Relaxed structures: Im-3m Li(100) on Fm-3m LiCl(100)

10 cells of Li(100) on 9 of LiCl(100), with [013] along [011]; the film is strained by −1.8% and −1.8% in the plane and +3.6% along its normal. The learned potential PET-MAD placed the film on the substrate, for up to three pairs of terminations. DFT then relaxed up to 6 Å on each side of the interface, with the rest of the substrate held and the rest of the film rigid, and the same atoms of each slab alone.

The interface (Cl72Li142), relaxed in r2SCAN+rVV10:
214
Lattice="10.7818 0 0 0 10.7818 0 0 0 44.8" pbc="T T F"
Cl 0.003 3.591 6.731
Cl 3.597 3.591 6.731
Cl 7.191 3.591 6.731
Cl 0.003 7.185 6.731
Cl 3.597 7.185 6.731
Cl 7.191 7.185 6.731
Cl 0.003 10.779 6.731
Cl 3.597 10.779 6.731
Cl 7.191 10.779 6.731
Li 1.8 1.8 6.907
Li 5.394 1.8 6.907
Li 8.988 1.8 6.907
Li 1.8 5.394 6.907
Li 5.394 5.394 6.907
Li 8.988 5.394 6.907
Li 1.8 8.988 6.907
Li 5.394 8.988 6.907
Li 8.988 8.988 6.907
Li 0.009 0.006 9.272
Li 3.603 0.006 9.272
Li 7.197 0.006 9.272
Cl 1.797 1.795 9.338
Cl 5.391 1.795 9.338
Cl 8.985 1.795 9.338
Li 0.009 3.6 9.272
Li 3.603 3.6 9.272
Li 7.197 3.6 9.272
Cl 1.797 5.388 9.338
Cl 5.391 5.388 9.338
Cl 8.985 5.388 9.338
Li 0.009 7.194 9.272
Li 3.603 7.194 9.272
Li 7.197 7.194 9.272
Cl 1.797 8.982 9.338
Cl 5.391 8.982 9.338
Cl 8.985 8.982 9.338
Cl 0 0 11.857
Cl 3.594 0 11.857
Cl 7.188 0 11.857
Li 1.797 1.797 11.857
Li 5.391 1.797 11.857
Li 8.985 1.797 11.857
Cl 0 3.594 11.857
Cl 3.594 3.594 11.857
Cl 7.188 3.594 11.857
Li 1.797 5.391 11.857
Li 5.391 5.391 11.857
Li 8.985 5.391 11.857
Cl 0 7.188 11.857
Cl 3.594 7.188 11.857
Cl 7.188 7.188 11.857
Li 1.797 8.985 11.857
Li 5.391 8.985 11.857
Li 8.985 8.985 11.857
Li 0 0 14.398
Li 3.594 0 14.398
Li 7.188 0 14.398
Cl 1.797 1.797 14.398
Cl 5.391 1.797 14.398
Cl 8.985 1.797 14.398
Li 0 3.594 14.398
Li 3.594 3.594 14.398
Li 7.188 3.594 14.398
Cl 1.797 5.391 14.398
Cl 5.391 5.391 14.398
Cl 8.985 5.391 14.398
Li 0 7.188 14.398
Li 3.594 7.188 14.398
Li 7.188 7.188 14.398
Cl 1.797 8.985 14.398
Cl 5.391 8.985 14.398
Cl 8.985 8.985 14.398
Cl 0 0 16.939
Cl 3.594 0 16.939
Cl 7.188 0 16.939
Li 1.797 1.797 16.939
Li 5.391 1.797 16.939
Li 8.985 1.797 16.939
Cl 0 3.594 16.939
Cl 3.594 3.594 16.939
Cl 7.188 3.594 16.939
Li 1.797 5.391 16.939
Li 5.391 5.391 16.939
Li 8.985 5.391 16.939
Cl 0 7.188 16.939
Cl 3.594 7.188 16.939
Cl 7.188 7.188 16.939
Li 1.797 8.985 16.939
Li 5.391 8.985 16.939
Li 8.985 8.985 16.939
Li 0 0 19.48
Li 3.594 0 19.48
Li 7.188 0 19.48
Cl 1.797 1.797 19.48
Cl 5.391 1.797 19.48
Cl 8.985 1.797 19.48
Li 0 3.594 19.48
Li 3.594 3.594 19.48
Li 7.188 3.594 19.48
Cl 1.797 5.391 19.48
Cl 5.391 5.391 19.48
Cl 8.985 5.391 19.48
Li 0 7.188 19.48
Li 3.594 7.188 19.48
Li 7.188 7.188 19.48
Cl 1.797 8.985 19.48
Cl 5.391 8.985 19.48
Cl 8.985 8.985 19.48
Cl 3.591 0.028 22.023
Cl 7.19 0.005 22.022
Li 1.82 1.823 22.03
Li 5.442 1.803 22.049
Li 8.987 1.754 22.045
Cl 0.021 3.576 22.037
Cl 3.621 3.616 22.037
Cl 7.214 3.605 22.024
Li 1.801 5.398 22.026
Li 5.373 5.416 22.03
Li 9.01 5.373 22.025
Cl 3.581 7.218 22.038
Cl 7.168 7.187 22.023
Cl 10.761 7.176 22.037
Li 1.777 8.968 22.026
Li 5.394 9.037 22.047
Li 8.941 8.992 22.043
Cl 0.008 10.764 22.024
Li 3.611 0.081 24.476
Li 7.285 3.57 24.487
Li 7.122 7.209 24.476
Li 10.754 10.702 24.488
Cl 9.093 1.726 24.611
Cl 1.887 1.808 24.607
Cl 5.475 1.908 24.614
Li 0.076 3.549 24.601
Li 3.655 3.671 24.598
Cl 8.991 5.316 24.601
Cl 1.803 5.402 24.565
Cl 5.397 5.484 24.607
Li 10.734 7.131 24.608
Li 3.537 7.253 24.604
Cl 8.908 8.892 24.61
Cl 1.719 8.996 24.602
Cl 5.295 9.075 24.614
Li 7.189 0.006 25.079
Li 9.721 1.441 27.136
Li 2.345 1.946 27.104
Li 5.784 2.538 27.134
Li 9.127 4.894 27.098
Li 1.812 5.431 27.057
Li 5.285 5.957 27.108
Li 8.615 8.309 27.136
Li 1.283 8.89 27.101
Li 4.707 9.391 27.135
Li 7.221 0.054 28.284
Li 0.547 3.396 29.008
Li 3.853 4.156 29.011
Li 10.561 6.705 29.006
Li 3.094 7.47 29.01
Li 1.824 0.032 29.219
Li 4.69 0.97 29.208
Li 8.151 2.586 29.199
Li 7.22 5.452 29.218
Li 6.282 8.316 29.212
Li 9.741 9.882 29.204
Li 10.382 1.247 30.934
Li 6.016 3.217 30.933
Li 8.419 7.662 30.946
Li 4.046 9.626 30.945
Li 7.22 0.053 31.044
Li 2.778 2.249 31.009
Li 9.422 4.485 31.015
Li 1.824 5.439 30.953
Li 5.013 6.394 31.009
Li 0.87 8.621 31.016
Li 1.826 0.05 32.709
Li 5.061 1.128 32.709
Li 8.295 2.206 32.709
Li 0.748 3.284 32.709
Li 3.983 4.362 32.709
Li 7.217 5.441 32.709
Li 10.452 6.519 32.709
Li 2.905 7.597 32.709
Li 6.139 8.675 32.709
Li 9.374 9.753 32.709
Li 7.215 0.054 34.454
Li 10.45 1.132 34.454
Li 2.903 2.21 34.454
Li 6.137 3.288 34.454
Li 9.372 4.367 34.454
Li 1.824 5.445 34.454
Li 5.059 6.523 34.454
Li 8.293 7.601 34.454
Li 0.746 8.679 34.454
Li 3.981 9.758 34.454
Li 1.824 0.06 36.209
Li 5.059 1.139 36.209
Li 8.293 2.217 36.209
Li 0.746 3.295 36.209
Li 3.981 4.373 36.209
Li 7.215 5.451 36.209
Li 10.45 6.529 36.209
Li 2.902 7.608 36.209
Li 6.137 8.686 36.209
Li 9.371 9.764 36.209
Li 7.212 0.063 38.116
Li 10.447 1.141 38.116
Li 2.9 2.219 38.116
Li 6.134 3.297 38.116
Li 9.368 4.375 38.116
Li 1.821 5.454 38.116
Li 5.056 6.532 38.116
Li 8.29 7.61 38.116
Li 0.743 8.688 38.116
Li 3.978 9.766 38.116

The strained slab of Im-3m Li(100) alone (Li70), relaxed in r2SCAN+rVV10:
70
Lattice="10.7818 0 0 0 10.7818 0 0 0 24" pbc="T T F"
Li 7.228 0.07 6.619
Li 10.462 1.15 6.611
Li 2.91 2.232 6.602
Li 6.152 3.306 6.61
Li 9.387 4.389 6.605
Li 1.833 5.458 6.618
Li 5.067 6.534 6.602
Li 8.303 7.619 6.613
Li 0.763 8.691 6.603
Li 3.995 9.776 6.612
Li 1.84 0.067 8.511
Li 5.069 1.154 8.498
Li 8.315 2.23 8.5
Li 0.763 3.301 8.515
Li 3.996 4.38 8.514
Li 7.23 5.459 8.511
Li 10.463 6.537 8.515
Li 2.917 7.614 8.513
Li 6.146 8.686 8.5
Li 9.392 9.765 8.501
Li 7.229 0.062 10.241
Li 10.463 1.139 10.263
Li 2.924 2.212 10.264
Li 6.153 3.295 10.262
Li 9.383 4.369 10.265
Li 1.84 5.453 10.266
Li 5.08 6.535 10.264
Li 8.308 7.61 10.263
Li 0.759 8.691 10.264
Li 3.999 9.767 10.261
Li 1.842 0.057 11.991
Li 5.076 1.135 11.991
Li 8.311 2.213 11.991
Li 0.763 3.291 11.991
Li 3.998 4.369 11.991
Li 7.233 5.447 11.991
Li 10.467 6.526 11.991
Li 2.92 7.604 11.991
Li 6.154 8.682 11.991
Li 9.389 9.76 11.991
Li 7.231 0.061 13.736
Li 10.465 1.139 13.736
Li 2.918 2.217 13.736
Li 6.152 3.295 13.736
Li 9.387 4.373 13.736
Li 1.84 5.452 13.736
Li 5.074 6.53 13.736
Li 8.309 7.608 13.736
Li 0.762 8.686 13.736
Li 3.996 9.764 13.736
Li 1.839 0.067 15.491
Li 5.074 1.145 15.491
Li 8.309 2.224 15.491
Li 0.761 3.302 15.491
Li 3.996 4.38 15.491
Li 7.23 5.458 15.491
Li 10.465 6.536 15.491
Li 2.918 7.614 15.491
Li 6.152 8.693 15.491
Li 9.387 9.771 15.491
Li 7.228 0.07 17.398
Li 10.462 1.148 17.398
Li 2.915 2.226 17.398
Li 6.149 3.304 17.398
Li 9.384 4.382 17.398
Li 1.837 5.46 17.398
Li 5.071 6.539 17.398
Li 8.306 7.617 17.398
Li 0.758 8.695 17.398
Li 3.993 9.773 17.398
